Relaxed surfaces of Zn2TiO4 (P4122)

Miller indices refer to the conventional cell with roughly a = 6.1 Å, c = 8.5 Å. A slab's termination, or an adsorbate's site, needn't be the most stable one. Unless it was free, the lattice is the bulk crystal's, which may come from another functional.

A (001) slab (64 O, 16 Ti and 32 Zn atoms), relaxed in r2SCAN:
112
Lattice="8.485 0 0 0 8.485 0 0 0 31.4581" pbc="T T F"
O 0.77 7.059 7.852
Zn 2.12 8.195 8.046
O 1.226 3.369 8.245
O 5.4 7.65 8.204
O 5.037 2.831 8.346
O 7.301 1.031 8.418
Zn 3.207 3.362 8.399
O 2.965 5.422 8.379
Zn 7.368 7.446 8.356
O 3.305 0.947 8.534
Ti 1.13 5.191 8.547
Ti 5.484 1.033 8.581
O 7.635 5.287 8.595
Zn 0.047 2.209 9.31
Zn 4.33 6.451 9.292
O 1.215 0.938 10.398
O 5.186 1.05 10.429
Zn 5.27 3.227 10.382
Ti 7.298 5.313 10.375
O 0.993 5.362 10.399
Ti 3.099 1.133 10.511
O 3.192 2.999 10.51
O 5.422 5.26 10.458
O 7.46 7.247 10.49
O 7.448 3.31 10.596
O 3.16 7.524 10.625
Zn 0.931 7.412 10.699
Zn 2.117 4.235 11.595
Zn 6.387 8.463 11.588
O 3.155 0.93 12.438
O 7.418 5.154 12.438
O 5.471 3.201 12.534
Ti 3.178 7.349 12.55
Zn 1.042 1.033 12.623
O 7.501 1.226 12.588
Ti 7.372 3.157 12.557
Zn 5.305 5.26 12.58
O 3.245 5.457 12.608
O 0.942 3.161 12.725
O 5.168 7.421 12.724
O 1.243 7.466 12.666
Zn 4.25 2.103 13.619
Zn 8.453 6.314 13.641
O 7.555 3.179 14.526
O 3.329 7.418 14.544
Zn 7.444 1.037 14.675
O 1.021 1.225 14.712
Ti 1.105 3.116 14.694
O 3.013 3.218 14.673
Zn 3.22 5.268 14.694
O 5.275 5.462 14.676
Ti 5.337 7.363 14.705
O 7.251 7.471 14.681
O 5.3 0.935 14.815
O 1.059 5.168 14.823
Zn 6.412 4.249 15.731
Zn 2.169 8.479 15.727
O 1.058 3.308 16.643
O 5.302 7.56 16.636
O 5.264 3.017 16.746
O 7.255 1.024 16.785
Ti 5.347 1.126 16.764
Zn 3.201 3.205 16.783
O 3.008 5.256 16.777
Ti 1.094 5.365 16.753
O 1.032 7.265 16.782
Zn 7.462 7.459 16.764
O 3.313 1.064 16.932
O 7.572 5.31 16.914
Zn 0.007 2.14 17.839
Zn 4.211 6.413 17.818
O 5.184 1.082 18.733
O 0.925 5.307 18.734
Zn 5.285 3.209 18.835
O 5.485 5.262 18.792
O 1.229 1.042 18.924
Ti 3.13 1.085 18.901
O 3.258 3.017 18.87
Ti 7.42 5.379 18.908
O 7.488 7.27 18.851
Zn 1.063 7.468 18.878
O 7.397 3.312 19.02
O 3.176 7.574 19.021
Zn 6.359 0.007 19.863
Zn 2.144 4.265 19.87
O 7.402 5.203 20.834
Zn 5.173 5.315 20.759
O 3.206 0.933 20.862
O 7.434 1.244 20.949
Ti 7.341 3.11 20.947
O 0.944 3.193 21.029
O 3.218 5.481 20.968
O 1.179 7.467 21
Zn 1.027 1.015 21.076
O 5.458 3.304 21.06
Ti 3.056 7.415 21.083
O 5.235 7.365 21.059
Zn 4.29 2.033 22.148
Zn 0.088 6.276 22.166
Ti 1.241 3.209 22.877
O 7.548 3.296 22.924
O 3.392 7.44 22.863
Ti 5.372 7.537 22.911
O 3.059 3.212 23.04
Zn 7.449 0.881 23.06
O 0.794 1.412 23.112
Zn 3.125 5.281 23.102
O 7.207 7.305 23.079
O 5.469 0.874 23.214
O 1.158 5.078 23.254
Zn 6.363 4.533 23.413
O 5.013 5.668 23.606

A (001) slab (32 O, 8 Ti and 16 Zn atoms), relaxed in r2SCAN with the first 28 atoms held:
56
Lattice="5.9998 0 0 0 5.9998 0 0 0 30.5517" pbc="T T F"
Zn 4.48 4.48 11.54
O 1.591 2.907 12.446
O 1.588 0.146 12.589
O 4.412 0.146 12.585
Ti 3 1.426 12.587
Zn 0 1.459 12.587
O 4.409 2.907 12.728
Zn 1.52 4.48 13.634
O 3.093 1.591 14.541
Zn 4.541 0 14.682
O 5.854 1.588 14.684
Ti 4.574 3 14.682
O 5.854 4.412 14.68
O 3.093 4.409 14.823
Zn 1.52 1.52 15.729
O 4.409 3.093 16.636
Zn 0 4.541 16.776
Ti 3 4.574 16.776
O 1.588 5.854 16.775
O 4.412 5.854 16.778
O 1.591 3.093 16.917
Zn 4.48 1.52 17.824
O 2.907 4.409 18.73
Zn 1.459 0 18.871
O 0.146 1.588 18.869
Ti 1.426 3 18.871
O 0.146 4.412 18.873
O 2.907 1.591 19.012
O 1.523 5.513 7.878
Zn 1.592 1.298 7.994
O 4.396 3.147 8.176
O 4.321 5.849 8.318
O 1.591 3.039 8.436
Zn 5.908 4.458 8.37
Ti 3.129 4.465 8.485
Zn 4.467 1.525 9.325
O 0.169 1.491 10.345
O 2.88 4.446 10.333
O 0.117 4.374 10.421
O 2.883 1.562 10.535
Ti 1.42 2.928 10.525
Zn 1.402 5.888 10.643
Zn 4.492 4.543 19.916
O 1.583 2.923 20.813
O 4.407 0.181 20.908
O 1.573 0.111 20.959
Ti 2.944 1.406 21.041
O 4.447 2.937 21.006
Zn 0.024 1.417 21.078
Zn 1.589 4.491 22.185
Ti 4.575 3.113 22.844
O 3.152 1.622 22.861
O 5.85 4.452 23.02
Zn 4.487 5.978 23.049
O 5.629 1.565 23.117
O 3.243 4.454 23.186

A (110) slab (48 O, 12 Ti and 24 Zn atoms), relaxed in r2SCAN:
84
Lattice="8.3791 0 0 0 8.485 0 0 0 27.4275" pbc="T T F"
O 3.97 0.812 8
Zn 5.197 2.077 8.073
O 0.176 1.133 8.299
O 4.217 5.478 8.35
O 6.05 7.416 8.29
O 2.158 2.925 8.364
Zn 6.254 5.417 8.437
Zn 0.134 3.143 8.456
O 6.378 3.339 8.503
O 2.293 7.64 8.498
Ti 1.994 1.061 8.582
O 8.284 5.135 8.576
Ti 4.187 7.295 8.58
Zn 7.327 8.463 9.293
Zn 3.126 4.243 9.382
Ti 0.047 5.38 10.343
O 2.162 1.037 10.448
O 4.192 7.481 10.439
O 6.224 1.258 10.456
O 8.357 7.267 10.532
Zn 2.061 7.422 10.527
O 4.336 3.179 10.648
Ti 6.343 3.213 10.597
O 8.241 3.286 10.582
O 6.419 5.166 10.566
O 1.959 5.281 10.64
Zn 4.181 1.004 10.692
Zn 1.041 2.136 11.645
Zn 5.25 6.325 11.633
O 6.164 3.174 12.525
O 0.149 5.32 12.532
Zn 6.305 1.022 12.567
O 2.102 7.26 12.599
Zn 8.355 7.435 12.587
O 4.224 1.244 12.674
Ti 4.139 3.176 12.677
O 2.238 3.31 12.657
O 4.049 5.165 12.661
Ti 2.049 5.367 12.692
O 8.365 0.993 12.818
O 6.283 7.479 12.825
Zn 7.353 4.264 13.691
Zn 3.163 8.463 13.737
O 4.175 3.25 14.609
O 2.094 5.248 14.602
Ti 6.239 7.36 14.736
O 6.427 0.933 14.771
Ti 8.328 1.067 14.751
O 0.034 2.998 14.754
Zn 4.165 5.292 14.84
O 6.292 5.468 14.828
O 8.239 7.563 14.766
O 1.975 1.068 14.902
Zn 2.116 3.221 14.861
O 4.338 7.407 14.895
Zn 5.231 2.106 15.782
Zn 1.06 6.403 15.795
Zn 8.37 3.239 16.735
Ti 2.153 1.029 16.831
O 4.052 0.957 16.846
O 0.146 1.063 16.78
O 6.149 7.446 16.788
Zn 6.251 5.306 16.9
O 4.167 5.46 16.896
O 2.23 7.561 16.862
O 2.034 2.984 16.971
O 6.352 3.205 16.98
O 0.003 5.247 16.988
Ti 4.236 7.347 17.084
Zn 7.316 -0.001 18.045
Zn 3.138 4.265 18.134
Ti 6.184 3.182 18.845
Ti 8.376 5.433 18.847
O 2.189 0.904 18.924
O 6.483 5.088 18.93
O 4.094 7.592 18.852
Zn 4.323 1.1 18.971
Zn 2.065 7.31 18.99
O 6.348 1.318 19.063
O 4.366 3.109 19.128
O 1.86 5.311 19.138
O 0.028 7.249 19.078
Zn 1.007 2.166 19.355
O 8.159 3.43 19.428

A (100) slab (64 O, 16 Ti and 32 Zn atoms), relaxed in r2SCAN with the first 44 atoms held:
112
Lattice="8.3791 0 0 0 11.9996 0 0 0 26.6996" pbc="T T F"
O 4.191 0.146 11.908
O 4.049 2.907 11.905
O 0.141 3.093 11.905
O 8.377 5.854 11.908
O 4.191 6.146 11.908
O 4.049 8.906 11.905
O 0.141 9.093 11.905
O 8.377 11.853 11.908
Zn 2.095 0 12.037
Zn 7.332 1.52 11.976
Zn 5.237 4.48 11.976
Zn 2.095 6 12.037
Zn 7.332 7.52 11.976
Zn 5.237 10.48 11.976
Ti 2.095 3 12.07
Ti 2.095 9 12.07
O 2.093 1.588 13.35
O 2.097 4.412 13.35
O 2.093 7.588 13.35
O 2.097 10.412 13.35
Zn 4.19 1.459 13.496
Zn 0 4.541 13.496
Zn 4.19 7.459 13.496
Zn 0 10.541 13.496
O 6.286 1.588 13.642
O 6.282 4.412 13.642
O 6.286 7.588 13.642
O 6.282 10.412 13.642
Ti 6.284 3 14.922
Ti 6.284 9 14.922
Zn 6.284 0 14.955
Zn 1.047 1.52 15.016
Zn 3.142 4.48 15.016
Zn 6.284 6 14.955
Zn 1.047 7.52 15.016
Zn 3.142 10.48 15.016
O 4.188 0.146 15.084
O 4.33 2.907 15.087
O 8.238 3.093 15.087
O 0.002 5.854 15.084
O 4.188 6.146 15.084
O 4.33 8.906 15.087
O 8.238 9.093 15.087
O 0.002 11.853 15.084
O 6.212 4.274 7.534
O 6.356 7.726 7.534
O 5.84 1.581 7.606
O 2.055 2.499 7.592
O 2.135 9.5 7.592
O 6.728 10.419 7.606
Zn 3.845 1.842 7.698
Zn 0.344 10.157 7.698
Zn 6.284 6 7.984
Zn 1.068 4.017 8.05
Zn 3.121 7.983 8.05
Zn 6.284 0 8.705
Ti 6.265 2.971 8.723
Ti 6.303 9.029 8.723
O 0.237 5.58 8.843
O 3.953 6.42 8.843
O 3.97 0.257 9.003
O 0.219 11.743 9.003
Zn 1.131 1.44 9.05
Zn 3.059 10.56 9.05
O 8.171 2.957 9.16
O 4.398 9.043 9.16
O 4.35 3.053 9.264
O 8.218 8.946 9.264
Zn 3.464 4.696 9.471
Zn 0.726 7.303 9.471
O 6.139 1.483 10.376
O 6.416 4.436 10.411
O 6.152 7.563 10.411
O 6.429 10.517 10.376
Ti 4.262 1.417 10.517
Ti 8.21 4.482 10.538
Ti 4.358 7.517 10.538
Ti 8.307 10.583 10.517
O 1.952 4.409 10.605
O 2.237 7.59 10.605
O 2.227 1.6 10.656
O 1.962 10.4 10.656
O 6.141 1.557 16.432
O 6.433 4.407 16.428
O 6.135 7.593 16.428
O 6.428 10.443 16.432
Ti 4.203 1.431 16.602
O 2.23 1.626 16.622
O 1.983 4.511 16.578
Ti 8.37 4.667 16.646
Ti 4.199 7.333 16.646
O 2.207 7.488 16.578
O 1.96 10.373 16.622
Ti 8.366 10.569 16.602
Zn 7.696 1.545 17.5
Zn 4.872 10.455 17.5
Zn 2.095 0 17.745
Zn 4.996 4.498 17.653
Zn 7.573 7.502 17.653
O 4.028 0.083 17.933
O 4.083 2.875 17.854
O 0.25 3.109 17.867
Ti 2.165 3.301 17.918
Ti 2.024 8.698 17.918
O 3.939 8.89 17.867
O 0.107 9.125 17.854
O 0.162 11.917 17.933
O 8.364 5.861 17.987
O 4.205 6.138 17.987
Zn 2.095 6 19.115
O 2.286 4.221 19.411
O 1.903 7.778 19.411

A (103) slab (80 O, 20 Ti and 40 Zn atoms), relaxed in r2SCAN with the first 47 atoms held:
140
Lattice="5.9998 0 0 0 19.8541 0 0 0 27.3595" pbc="T T F"
O 3.093 14.8 11.403
Zn 1.459 3.536 11.87
Ti 4.574 13.463 11.87
O 3.093 12.126 12.337
O 2.907 2.035 12.413
O 1.591 6.996 12.414
O 0.146 2.097 12.541
O 5.854 12.184 12.467
O 1.588 16.934 12.563
O 4.412 16.935 12.566
O 4.409 7.115 12.67
Zn 1.52 8.924 12.828
Zn 4.48 18.887 12.811
Ti 1.426 0.817 13.136
Zn 4.541 10.744 13.136
Zn 0 15.744 13.118
Ti 3 15.774 13.104
Zn 0 5.743 13.153
Ti 3 5.713 13.167
Zn 1.52 12.564 13.444
Zn 4.48 2.6 13.461
O 4.409 14.372 13.602
O 1.588 4.554 13.709
O 4.412 4.552 13.705
O 0.146 19.39 13.73
O 5.854 9.303 13.804
O 3.093 9.361 13.935
O 1.591 14.491 13.857
O 2.907 19.453 13.858
Ti 4.574 8.024 14.402
Zn 1.459 17.951 14.402
O 1.591 1.557 14.946
O 3.093 6.687 14.869
O 2.907 16.449 14.945
O 5.854 6.745 14.999
O 1.588 11.494 15.095
O 4.412 11.496 15.098
O 0.146 16.512 15.074
O 4.409 1.676 15.202
Zn 4.48 13.448 15.343
Zn 1.52 3.484 15.36
Ti 3 10.335 15.637
Zn 0 0.304 15.685
Ti 3 0.274 15.699
Zn 4.541 5.304 15.668
Zn 0 10.305 15.65
Ti 1.426 15.231 15.668
O 5.971 2.845 7.225
O 4.328 7.972 7.449
O 0.221 12.863 7.393
O 1.605 17.791 7.402
O 1.48 7.687 7.557
O 4.4 17.913 7.71
Zn 4.723 1.826 8.049
Zn 5.876 6.701 8.045
Zn 4.352 9.714 8.039
Zn 1.658 19.596 8.031
Zn 0.075 16.668 8.118
Ti 3.035 6.851 8.185
Ti 2.899 16.754 8.249
Ti 1.202 11.728 8.282
Zn 1.01 3.638 8.478
O 4.368 5.513 8.464
O 2.881 10.792 8.519
O 4.475 15.472 8.513
Zn 4.971 13.684 8.582
O 1.635 15.42 8.625
O 3.264 0.545 8.666
O 0.066 10.345 8.668
O 5.984 0.269 8.761
O 1.603 5.425 8.851
Ti 4.652 18.931 9.246
Zn 1.335 8.854 9.257
O 2.881 7.57 9.892
O 1.463 12.48 9.935
O 3.041 17.601 9.875
O 1.606 2.535 10.035
O 4.444 2.562 10.031
O 0.096 7.513 10.038
O 5.857 17.625 9.979
Zn 4.395 4.524 10.14
O 4.384 12.576 10.09
Zn 1.546 14.491 10.297
Zn 0.005 1.334 10.629
Ti 3.041 1.43 10.605
Ti 1.358 6.173 10.629
Ti 3.015 11.211 10.641
Zn 4.546 16.235 10.619
Zn 0.007 11.111 10.764
Zn 4.467 7.986 10.981
O 4.367 9.993 11.043
Zn 1.462 18.059 11.016
O 4.384 19.828 11.019
O 1.625 9.991 11.058
O 0.084 4.955 11.17
O 5.824 14.719 11.205
O 1.611 0.112 11.26
O 2.886 5.057 11.296
Zn 4.484 17.028 15.937
Zn 1.527 7.002 16.004
O 4.419 8.936 16.107
O 0.146 13.913 16.181
O 4.398 18.949 16.185
O 1.556 18.96 16.205
O 5.863 3.799 16.284
O 1.585 9.002 16.315
O 3.11 3.904 16.369
O 2.882 14.02 16.353
Ti 4.43 2.713 16.976
Zn 1.522 12.541 17.019
O 3.047 1.236 17.394
O 2.911 11.014 17.439
O 1.536 16.004 17.446
O 5.771 1.21 17.565
O 4.501 6.025 17.625
O 1.609 6.08 17.637
O 0.234 11.033 17.634
O 4.451 16.091 17.645
Zn 1.36 17.932 17.921
Zn 4.535 7.916 17.994
Zn 1.408 1.983 18.123
Zn 0.072 4.835 18.093
Ti 1.495 9.556 18.095
Zn 4.558 11.734 18.12
Zn 5.905 14.655 18.09
Zn 4.567 19.676 18.181
Ti 2.947 14.669 18.428
O 4.4 3.551 18.624
Ti 2.991 4.877 18.556
O 4.389 13.51 18.66
O 1.489 13.659 18.735
O 1.525 3.689 18.818
O 0.255 8.437 18.845
O 2.949 8.739 18.823
O 3.044 18.488 18.789
O 5.775 18.177 19.016
Ti 4.211 17.184 19.13
Zn 1.738 7.196 19.342
O 3.308 15.788 19.888
O 2.862 5.855 20.01
